Relaxed surfaces of ZrTe (P-6m2)

Miller indices refer to the conventional cell with roughly a = 3.8 Å, c = 3.9 Å. A slab's termination, or an adsorbate's site, needn't be the most stable one. Unless it was free, the lattice is the bulk crystal's, which may come from another functional.

A (11-20) slab with N added as an adsorbate (NTe8Zr8), relaxed in RPBE with the first 8 atoms held:
17
Lattice="3.9109 6.6232 0 -3.9109 6.6232 0 0 0 20.7359" pbc="T T F"
Te -1.955 4.366 5.888
Te 1.955 4.366 5.888
Zr 0 6.311 6.834
Zr 0 12.935 6.834
Zr 0 3.489 8.13
Zr 0 10.113 8.13
Te -1.955 7.915 8.171
Te 1.955 7.915 8.171
N 0 2.37 9.991
Te -2.028 4.688 10.14
Te 2.028 4.688 10.14
Zr 0 6.85 10.13
Zr 0 0.278 10.22
Zr 0 9.608 11.484
Zr 0 3.157 11.688
Te -1.934 7.694 12.532
Te 1.934 7.694 12.532

A (11-20) slab with N added as an adsorbate (NTe8Zr8), relaxed in RPBE with the first 8 atoms held:
17
Lattice="3.9109 6.6232 0 -3.9109 6.6232 0 0 0 20.7359" pbc="T T F"
Te -1.955 4.366 5.888
Te 1.955 4.366 5.888
Zr 0 6.311 6.834
Zr 0 12.935 6.834
Zr 0 3.489 8.13
Zr 0 10.113 8.13
Te -1.955 7.915 8.171
Te 1.955 7.915 8.171
Zr -0.012 0.118 10.046
Te 1.955 4.506 9.985
Zr 0.012 6.741 10.046
Te -1.955 4.429 10.274
Zr 0.397 3.239 12.08
Zr -0.386 9.857 12.069
Te -1.956 7.396 12.16
Te 1.957 7.777 12.274
N 1.964 3.798 13.112
